Relaxed structures: Fm-3m SrS(100) on Ima2 Sr2In2O5(100)

2 cells of SrS(100) on 1 of Sr2In2O5(100), with [010] along [001]; the film is strained by +0.6% and −3.4% in the plane and +0.7% along its normal. The learned potential PET-MAD placed the film on the substrate, for up to three pairs of terminations. DFT then relaxed up to 6 Å on each side of the interface, with the rest of the substrate held and the rest of the film rigid, and the same atoms of each slab alone.

The interface (12 In, 30 O, 12 S and 24 Sr atoms), relaxed in r2SCAN+rVV10:
78
Lattice="5.8194 0 0 0 6.0588 0 0 0 56" pbc="T T F"
O 2.901 3.75 7.294
In 2.843 5.621 7.629
O 2.644 0.558 9.313
O 5.486 2.569 9.505
Sr 3.045 2.961 9.688
Sr 0.003 0.275 9.985
O 1.442 4.578 11.315
O 4.338 4.659 11.327
In 5.775 3.071 11.516
In 2.863 0.038 11.66
O 1.397 1.531 11.864
O 4.327 1.492 11.945
Sr 2.935 3.174 13.281
Sr 0.026 5.915 13.281
O 5.522 3.508 13.775
O 2.612 5.58 13.775
In 3.099 0.377 15.546
O 5.189 0.711 15.546
O 2.279 2.318 15.546
In 0.189 2.652 15.546
O 5.522 3.508 17.318
O 2.612 5.58 17.318
Sr 2.935 3.174 17.812
Sr 0.026 5.915 17.812
O 4.338 1.479 19.242
O 1.429 1.55 19.242
In 2.86 0 19.51
In 5.77 3.029 19.51
O 1.429 4.509 19.777
O 4.338 4.579 19.777
Sr 0.026 0.144 21.207
Sr 2.935 2.885 21.207
O 2.612 0.479 21.701
O 5.522 2.551 21.701
In 0.189 3.407 23.473
O 2.279 3.741 23.473
O 5.189 5.347 23.473
In 3.099 5.682 23.473
O 2.612 0.479 25.244
O 5.522 2.551 25.244
Sr 0.076 0.141 25.71
Sr 2.969 2.887 25.75
O 1.562 4.359 27.117
O 4.454 4.729 27.079
In 2.84 6.003 27.314
In 5.705 3.059 27.482
O 1.238 1.304 27.698
O 4.114 1.588 27.875
Sr 5.617 6.019 29.261
Sr 2.408 2.81 29.383
O 0.195 3.597 29.505
O 3.575 4.846 30.354
O 1.198 1.186 31.133
Sr 5.122 3.376 31.569
In 2.574 5.83 31.783
S 3.928 1.251 33.299
S 1.249 4.476 33.42
Sr 1.003 1.472 33.722
Sr 3.984 1.338 36.586
S 1.077 1.383 36.59
Sr 1.119 4.417 36.574
S 4.029 4.367 36.652
Sr 1.097 1.361 39.611
S 4.006 1.361 39.611
S 1.097 4.39 39.611
Sr 4.006 4.39 39.611
S 1.097 1.361 42.645
Sr 4.006 1.361 42.645
Sr 1.097 4.39 42.645
S 4.006 4.39 42.645
Sr 1.1 1.364 45.679
S 4.011 1.363 45.662
S 1.102 4.393 45.662
Sr 4.01 4.393 45.679
Sr 4.011 1.362 48.636
Sr 1.101 4.391 48.636
S 1.101 1.363 48.681
S 4.011 4.392 48.681

The strained slab of Fm-3m SrS(100) alone (12 S and 12 Sr atoms), relaxed in r2SCAN+rVV10:
24
Lattice="5.8194 0 0 0 6.0588 0 0 0 28.8" pbc="T T F"
S 3.995 1.356 6.845
S 1.086 4.385 6.845
Sr 1.086 1.353 6.894
Sr 3.996 4.383 6.893
Sr 3.994 1.356 9.85
Sr 1.086 4.386 9.849
S 1.083 1.356 9.869
S 3.995 4.386 9.868
Sr 1.084 1.354 12.886
S 3.994 1.354 12.886
S 1.084 4.384 12.886
Sr 3.994 4.384 12.886
S 1.084 1.354 15.919
Sr 3.994 1.354 15.919
Sr 1.084 4.384 15.919
S 3.994 4.384 15.919
S 3.999 1.357 18.937
S 1.089 4.386 18.937
Sr 1.088 1.358 18.954
Sr 3.997 4.387 18.954
Sr 3.998 1.355 21.911
Sr 1.088 4.385 21.911
S 1.089 1.356 21.956
S 3.998 4.386 21.956
